Relaxed structures from a DFT study of interstitial O near the interface of amorphous Al2O3 on amorphous InGa3Zn2O8

They can include metastable forms and reference structures, such as a clean host or a free molecule. Learned potentials proposed many of the starting structures, and made any amorphous part.

A periodic cell (Al104Ga60In20O317Zn40, charge -1, net moment 1 μB), relaxed in HSE06:
541
Lattice="11 11 0 -11 11 0 0 0 25.3497" pbc="T T T"
O -3.18 9.348 0.238
O 7.851 9.328 0.234
Ga -2.665 14.91 0.207
In 2.5 3.875 0.322
Ga -2.656 3.994 0.29
O 0.265 9.917 0.283
O 0.278 20.869 0.285
In 2.516 14.879 0.384
Zn -3.726 11.248 0.575
O -5.409 7.167 0.723
O 5.589 7.163 0.701
Zn 7.522 11.272 0.713
Zn -7.397 11.695 0.666
Zn 3.57 11.682 0.675
Ga -5.489 16.203 0.93
Ga -1.425 20.063 0.926
Ga 3.409 7.305 0.973
Ga -1.449 9.112 0.952
Ga 5.52 16.217 0.951
Ga 3.427 18.306 0.987
O 3.651 5.44 1.088
O 3.665 16.439 1.129
O -2.084 16.481 1.126
O -2.103 5.53 1.223
In -0.062 6.188 1.223
O 1.49 7.707 1.171
O -5.188 14.171 1.184
O 5.778 14.157 1.209
In -0.05 17.173 1.228
O 1.503 18.695 1.175
O -2.051 2.876 1.634
O -2.028 13.863 1.598
O 0.322 0.977 1.736
Zn -0.092 2.87 1.654
O 0.327 12.007 1.732
O -8.044 13.312 1.661
O 2.952 13.303 1.675
Zn -0.086 13.889 1.653
O -7.717 10.134 1.751
O 3.263 10.129 1.756
Zn -9.555 9.678 1.883
Zn 1.426 9.67 1.886
O -2.035 10.521 2.174
O 8.969 10.513 2.152
O -4.765 11.348 2.212
O 6.277 11.337 2.215
O -1.131 7.813 2.346
O -1.136 18.777 2.331
O 0.658 4.492 2.369
O 0.711 15.49 2.354
Ga -4.956 13.104 2.615
Ga 6.051 13.084 2.628
O 3.906 7.805 2.739
O -5.037 5.501 2.791
Zn -2.692 6.45 2.841
O -7.091 7.813 2.75
O -5.045 16.496 2.771
Zn -2.717 17.398 2.754
O -3.782 8.009 3.12
O 7.224 7.981 3.099
Ga -0.723 11.389 3.12
Ga 10.28 11.368 3.132
Zn -2.343 3.706 3.301
Ga -5.41 7.28 3.304
Ga 5.586 7.273 3.295
Zn -2.33 14.667 3.274
Ga -8.192 13.028 3.44
Ga -7.154 9.903 3.463
Ga 3.838 9.887 3.461
In -3.72 10.018 3.471
In 7.279 9.983 3.484
Ga 2.819 13.024 3.458
O 0.377 9.852 3.595
O 0.369 20.826 3.588
O 0.941 6.744 3.922
O -3.729 13.439 3.95
O -6.359 13.544 3.853
O 4.648 13.54 3.863
Zn -6.252 15.574 3.905
Zn 4.759 15.571 3.917
O 0.948 17.735 3.914
Ga -0.29 8.099 3.971
O 7.271 13.448 3.963
Ga -0.3 19.074 3.962
Ga 1.231 4.829 4.079
O -8.148 11.373 4.142
Ga 1.248 15.828 4.082
O 2.872 11.37 4.155
O -0.998 1.8 4.304
Zn 2.798 7.138 4.299
O -1.005 12.824 4.291
O -2.326 16.234 4.303
Zn 2.801 18.144 4.307
O -2.327 5.25 4.358
O 5.406 9.746 4.392
O -5.591 9.769 4.4
O 1.744 2.961 4.569
O 1.749 13.961 4.575
O 3.082 5.207 4.669
O 3.091 16.209 4.68
O -8.053 8.931 5.017
O 2.944 8.924 5.013
O -2.408 10.67 4.981
O 8.598 10.656 4.968
O -5.894 7.219 5.139
O 5.107 7.208 5.131
Zn -9.418 10.344 5.112
Zn 1.591 10.35 5.119
Ga -2.703 12.513 5.222
Ga 8.301 12.505 5.219
O -0.976 8.031 5.644
Ga -5.532 13.457 5.557
Ga 5.477 13.453 5.566
O -5.107 15.262 5.62
O 5.891 15.259 5.639
O -0.983 19.017 5.635
O 0.508 4.693 5.828
O 0.512 15.696 5.826
Zn -0.302 2.897 5.863
Zn -0.303 13.904 5.863
Ga 4.598 8.84 5.96
Ga -6.399 8.853 5.962
O -4.369 12.17 6.133
O 6.634 12.154 6.126
In -3.201 15.97 6.207
In -3.21 4.969 6.251
Zn 4.796 5.86 6.415
Zn 4.794 16.869 6.417
O -2.248 2.841 6.512
In 2.43 3.866 6.506
O -2.25 13.851 6.508
In 2.435 14.867 6.515
Zn -0.267 6.337 6.584
Zn -0.263 17.337 6.589
In -1.898 9.573 6.72
In 9.109 9.566 6.716
O 0.577 10.303 6.706
O -6.963 13.448 6.736
O 4.038 13.442 6.739
O 0.571 21.295 6.703
O -6.47 10.439 6.992
O 4.531 10.429 6.986
O -3.916 9.179 7.248
O 7.088 9.171 7.24
Ga -4.704 10.821 7.382
Ga 6.297 10.811 7.381
O 0.958 2.474 7.454
O -1.815 5.725 7.492
O 1.315 7.066 7.478
O 0.958 13.478 7.454
O -1.824 16.718 7.47
O 1.322 18.063 7.477
O 3.613 5.089 7.735
O -4.703 6.023 7.657
O 3.62 16.089 7.742
O -4.701 17.01 7.654
O -6.787 8.045 7.781
O 4.215 8.037 7.775
Ga 0.849 8.757 7.783
Zn -9.51 11.598 7.775
Zn 1.497 11.606 7.771
Ga 0.853 19.753 7.785
O -2.14 11.26 8.109
O 8.862 11.25 8.109
Ga -6.566 12.923 8.445
Ga 4.438 12.92 8.447
O -0.89 8.844 8.481
In -2.962 13.215 8.496
In 8.043 13.208 8.496
O -0.888 19.83 8.473
Zn 2.854 6.693 8.702
Ga -7.143 9.78 8.665
Ga 3.858 9.773 8.659
O -4.885 12.167 8.706
O 6.119 12.162 8.702
Zn 2.862 17.698 8.707
In -4.832 7.83 8.785
In 6.171 7.821 8.777
O -8.967 9.524 8.914
O 2.037 9.516 8.914
O -7.855 11.734 8.881
O 3.149 11.729 8.879
Ga -5.56 15.832 8.944
Ga 5.437 15.834 8.939
O -3.882 3.991 9.033
O -3.883 14.99 9.062
Ga 0.372 2.745 9.221
Ga 0.37 13.745 9.222
Zn -2.226 16.128 9.241
Zn -2.217 5.121 9.256
O -1.348 3.22 9.55
O -1.348 14.222 9.544
O -5.531 9.702 9.636
O 5.474 9.698 9.626
O -6.522 14.302 9.649
O 0.259 0.88 9.709
O 0.259 11.88 9.71
O 4.485 14.299 9.651
Ga -1.407 10.957 9.814
Ga 9.595 10.956 9.815
O 1.595 3.961 9.865
Ga -1.507 7.918 9.931
O 1.6 14.959 9.86
Ga -1.507 18.915 9.929
O -6.14 6.296 9.97
O 4.861 6.296 9.97
O -3.228 7.331 9.982
O -3.227 18.323 9.976
O -0.957 6.242 10.402
Zn 1.932 11.043 10.36
Zn -9.065 11.051 10.368
O -0.951 17.238 10.382
O 2.085 6.908 10.635
Zn -4.71 11.249 10.568
Zn 6.296 11.244 10.561
O -2.784 12.028 10.581
O 8.217 12.027 10.578
O 2.088 17.911 10.635
Ga 3.078 3.353 10.835
Ga 3.08 14.352 10.833
O -1.208 9.485 10.999
O -1.208 20.482 10.994
In 0.713 5.4 11.218
In 0.715 16.401 11.208
O -8.015 9.796 11.341
O 2.986 9.793 11.336
O -8.55 12.749 11.513
O 2.454 12.746 11.508
In -1.827 2.606 11.697
In -1.831 13.61 11.693
Zn -3.15 17.321 11.749
Zn -3.14 6.319 11.75
Ga 4.455 6.359 11.771
Ga 4.457 17.362 11.773
Ga 2.199 8.274 11.896
Ga 2.203 19.275 11.9
O 3.578 4.662 12.048
O 3.581 15.661 12.045
O -0.01 3.555 12.091
O -2.809 4.45 12.14
O -5.673 12.021 12.077
O 5.34 12.017 12.073
O -0.012 14.556 12.079
O -2.807 15.457 12.14
O -4.907 6.912 12.419
O 6.087 6.917 12.423
Zn -7.311 11.142 12.54
Zn 3.699 11.145 12.52
O -0.69 1.059 12.812
Ga 1.085 1.538 12.802
O -0.684 12.063 12.818
Ga 1.094 12.529 12.798
Ga -1.131 9.113 12.857
Ga -1.133 20.113 12.854
O 3.506 7.467 12.972
O -2.483 7.849 12.974
O 0.639 8.334 13
O 3.509 18.466 12.975
O -2.491 18.856 12.966
O 0.636 19.331 12.996
O 0.659 5.662 13.312
O 0.666 16.657 13.303
Ga 6.213 12.848 13.421
Ga -4.793 12.86 13.414
Ga -4.24 8.246 13.548
O -9.016 11.057 13.517
O 2.01 11.058 13.515
Ga 6.756 8.246 13.556
O -2.95 13.105 13.614
O 8.053 13.099 13.621
O -4.99 14.667 13.694
O 6.015 14.657 13.697
Al -3.156 4.093 13.835
Zn 4.13 4.135 13.785
O -4.412 10.039 13.787
O 6.583 10.038 13.804
Al -3.159 15.097 13.833
Zn 4.141 15.133 13.776
Al 0.171 4.071 13.868
Al 0.168 15.068 13.853
O 1.397 2.796 14.04
O 1.395 13.795 14.032
Al 0.727 7.079 14.293
Al 0.723 18.073 14.285
O -1.269 10.035 14.443
O 9.732 10.031 14.443
O -1.457 4.024 14.596
Ga 9.465 11.947 14.58
Ga -1.532 11.953 14.579
O -1.454 15.021 14.592
O -3.476 5.616 14.792
Al -7.231 7.509 14.819
Al 3.769 7.501 14.807
O -3.48 16.618 14.789
O 4.229 5.714 15.022
O 4.23 16.714 15.014
O -5.204 7.619 15.093
O 5.786 7.62 15.104
O -7.585 9.311 15.083
O 3.425 9.29 15.115
O -5.454 12.366 15.121
O 5.547 12.359 15.128
Al -8.951 10.481 15.155
Al 2.08 10.485 15.151
O 2.126 6.821 15.273
Al -4.492 10.849 15.321
Al 6.506 10.842 15.341
O 2.121 17.824 15.268
O -0.645 18.294 15.337
O -0.635 7.305 15.354
O 3.334 3.447 15.521
O 3.34 14.444 15.513
Al -5.096 5.8 15.621
Al -5.096 16.799 15.63
Al -2.203 6.513 15.733
Al -2.21 17.508 15.739
Al 1.521 2.522 15.822
O 0.851 4.307 15.845
Al 1.529 13.528 15.809
O 0.864 15.31 15.841
O -0.422 1.918 15.859
Al 2.56 5.146 15.872
O -2.902 11.389 15.911
O 8.099 11.381 15.925
O -0.413 12.92 15.872
Al 2.564 16.146 15.851
Al -1.006 9.026 15.956
O 0.739 9.68 16.019
O -8.657 11.966 16.045
O 2.361 11.976 16.041
Al -1.01 20.008 15.951
O 0.721 20.661 16.039
O -2.698 8.234 16.083
O -2.697 19.234 16.084
Al -6.158 13.713 16.167
Al 4.848 13.711 16.163
Al -1.12 3.568 16.379
Al -1.129 14.577 16.374
O -5.218 9.807 16.514
O 5.782 9.802 16.537
O -5.123 15.14 16.483
O 5.88 15.137 16.473
Al -4.365 8.223 16.735
Al 6.639 8.218 16.747
Al -6.882 9.362 16.728
Al 4.124 9.331 16.768
O -1.933 5.191 16.921
O -1.933 16.194 16.923
O -2.817 2.882 16.968
O -6.892 7.649 16.998
O -2.824 13.885 16.957
O 4.13 7.63 17.082
O -4.245 6.381 17.166
O -4.223 17.384 17.163
Al -3.603 4.431 17.352
Al -3.601 15.436 17.361
Al -2.943 12.224 17.478
Al 8.075 12.22 17.489
O 2.648 5.304 17.613
O -8.04 10.202 17.624
O 2.982 10.23 17.632
O 2.654 16.316 17.594
Al 1.243 9.663 17.745
O -6.587 12.954 17.65
O 4.429 12.972 17.664
O 1.641 2.584 17.76
O 1.655 13.595 17.752
Al 1.213 20.64 17.773
Al -8.217 12.037 17.913
Al 2.802 12.058 17.904
O -0.723 9.173 18.04
Al 2.949 17.984 18.143
O -0.718 20.136 18.099
O -0.56 3.503 18.203
Al 2.95 6.955 18.21
O 1.51 7.995 18.2
O -0.564 14.495 18.18
O 1.495 18.974 18.242
O -4.361 11.608 18.327
O 6.648 11.619 18.342
Al 1.285 4.352 18.384
Al 1.297 15.352 18.35
O -4.084 8.537 18.463
O 6.951 8.543 18.465
O -1.528 11.848 18.468
O 9.478 11.845 18.499
Al 0.036 12.83 18.509
Al 0.056 1.831 18.58
O 0.232 5.791 18.583
O -9.995 11.224 18.59
O 1.003 11.242 18.566
O 0.228 16.745 18.602
Al -0.163 7.51 18.843
Al -1.429 5.111 18.9
Al -3.658 6.843 18.92
Al -3.645 17.84 18.933
O -1.908 6.916 18.988
Al -1.433 16.079 18.953
Al -0.145 18.452 18.962
O -3.378 4.805 19.066
O -3.377 15.81 19.073
O -1.897 17.885 19.078
Al -5.753 12.557 19.196
Al 5.259 12.569 19.21
Al -1.43 10.285 19.329
Al 9.556 10.265 19.344
Al 6.47 10.049 19.392
Al -4.525 10.064 19.397
O 4.804 9.35 19.641
O -6.182 9.356 19.645
O -7.467 11.922 19.63
O 3.517 11.966 19.653
O 3.594 17.785 19.751
O 3.501 6.744 19.854
O 1.899 4.245 20.078
O -4.899 6.446 20.126
O 6.048 6.458 20.056
O -4.903 13.913 20.074
O 6.105 13.908 20.138
O 2.012 15.254 20.06
O -2.922 10.078 20.199
O 8.058 10.078 20.226
O 0.597 12.943 20.218
O 0.631 1.905 20.27
Al -4.684 4.698 20.55
Al -9.918 11.164 20.505
Al 1.089 11.204 20.464
Al -4.8 15.711 20.507
O -1.131 4.859 20.637
O 0.182 7.75 20.566
Al -5.979 7.836 20.633
Al 4.953 7.805 20.627
O -8.788 9.751 20.606
O 2.209 9.806 20.577
O -5.178 11.474 20.631
O 5.804 11.46 20.625
Al -7.112 10.486 20.659
Al 3.902 10.505 20.666
O -1.116 15.705 20.674
O 0.29 18.499 20.68
O -0.473 10.418 20.767
Al 3.073 16.498 20.814
O -0.461 21.311 20.766
Al 2.955 5.409 20.966
Al 1.425 14.051 21.242
O 4.533 4.59 21.309
Al 1.344 3.105 21.363
Al -0.049 6.147 21.352
O 4.495 15.597 21.392
Al 1.798 8.245 21.496
Al 6.677 12.809 21.493
Al -4.381 12.877 21.476
Al 0.147 16.825 21.532
Al 1.832 19.143 21.534
O -4.652 8.64 21.587
O 6.31 8.584 21.589
O 1.694 6.383 21.802
O -7.305 8.146 21.879
O 3.644 8.217 21.888
Al 7.682 9.543 21.88
Al -3.281 9.601 21.872
O 1.908 17.239 21.905
O -3.623 4.816 22.034
O 8.359 13.275 22.001
O -2.688 13.361 21.97
O -3.726 15.901 22.006
Al -1.86 4.074 22.141
Al -2.057 15.225 22.132
O -8.203 13.27 22.166
O 2.798 13.461 22.248
O -9.927 11.325 22.312
O 1.105 11.456 22.259
O -0.041 3.506 22.384
O 0.525 14.991 22.39
O -6.989 10.862 22.483
O 4.006 10.94 22.48
O 2.387 4.344 22.63
Al -0.287 10.233 22.58
Al -0.295 21.134 22.588
O -1.806 9.091 22.713
Al 4.248 14.391 22.662
Al -6.915 14.47 22.667
O -1.826 20.026 22.7
O -1.051 6.14 22.764
O -5.356 13.489 22.821
O -1.118 17.025 22.768
O -3.792 11.089 22.867
O 7.178 11.052 22.854
O 5.723 13.438 22.854
O 0.894 8.886 23.028
Al -8.437 11.734 23.041
Al 2.578 11.839 23.039
O 0.897 19.78 23.04
Al -4.269 5.714 23.428
O -5.838 6.375 23.412
O 5.045 6.389 23.402
Al -4.381 16.761 23.413
Al -6.694 7.86 23.478
Al 4.268 7.918 23.477
Al -5.521 10.753 23.484
Al 5.455 10.794 23.527
Al 8.507 12.278 23.48
Al -2.482 12.376 23.452
Al -1.688 18.454 23.544
Al -1.667 7.518 23.563
O 10.011 11.415 23.898
O -0.968 11.507 23.857
O -1.684 14.77 23.928
O -3.317 7.091 24.045
O -3.367 18.101 24.011
O -1.75 3.905 24.052
Al 0.028 3.919 24.064
O -5.538 9.104 24.134
O 5.445 9.133 24.145
Al 0.077 14.98 24.054
O 4.115 14.471 24.42
O -6.886 14.378 24.463
O 2.936 8.024 24.63
O 2.966 18.973 24.627
O -8.839 11.523 24.707
O 2.143 11.564 24.687
Al -5.243 13.578 24.719
Al 1.105 8.415 24.772
O -3.428 12.932 24.846
Al 5.78 13.567 24.778
O -4.329 15.588 24.804
Al 1.126 19.358 24.779
O -4.328 4.574 24.856
O -5.748 11.789 24.912
O 5.153 11.847 24.906
O 7.574 12.843 24.874
O 0.9 5.116 25.012
O -0.677 7.743 25.012
O 0.961 16.156 25.007
O -0.677 18.691 24.988
O 0.548 2.566 25.082
Al -4.358 8.144 25.051
Al 6.636 8.169 25.054
O 0.565 13.611 25.064
Al 0.437 0.725 25.217
Al 0.433 11.765 25.22
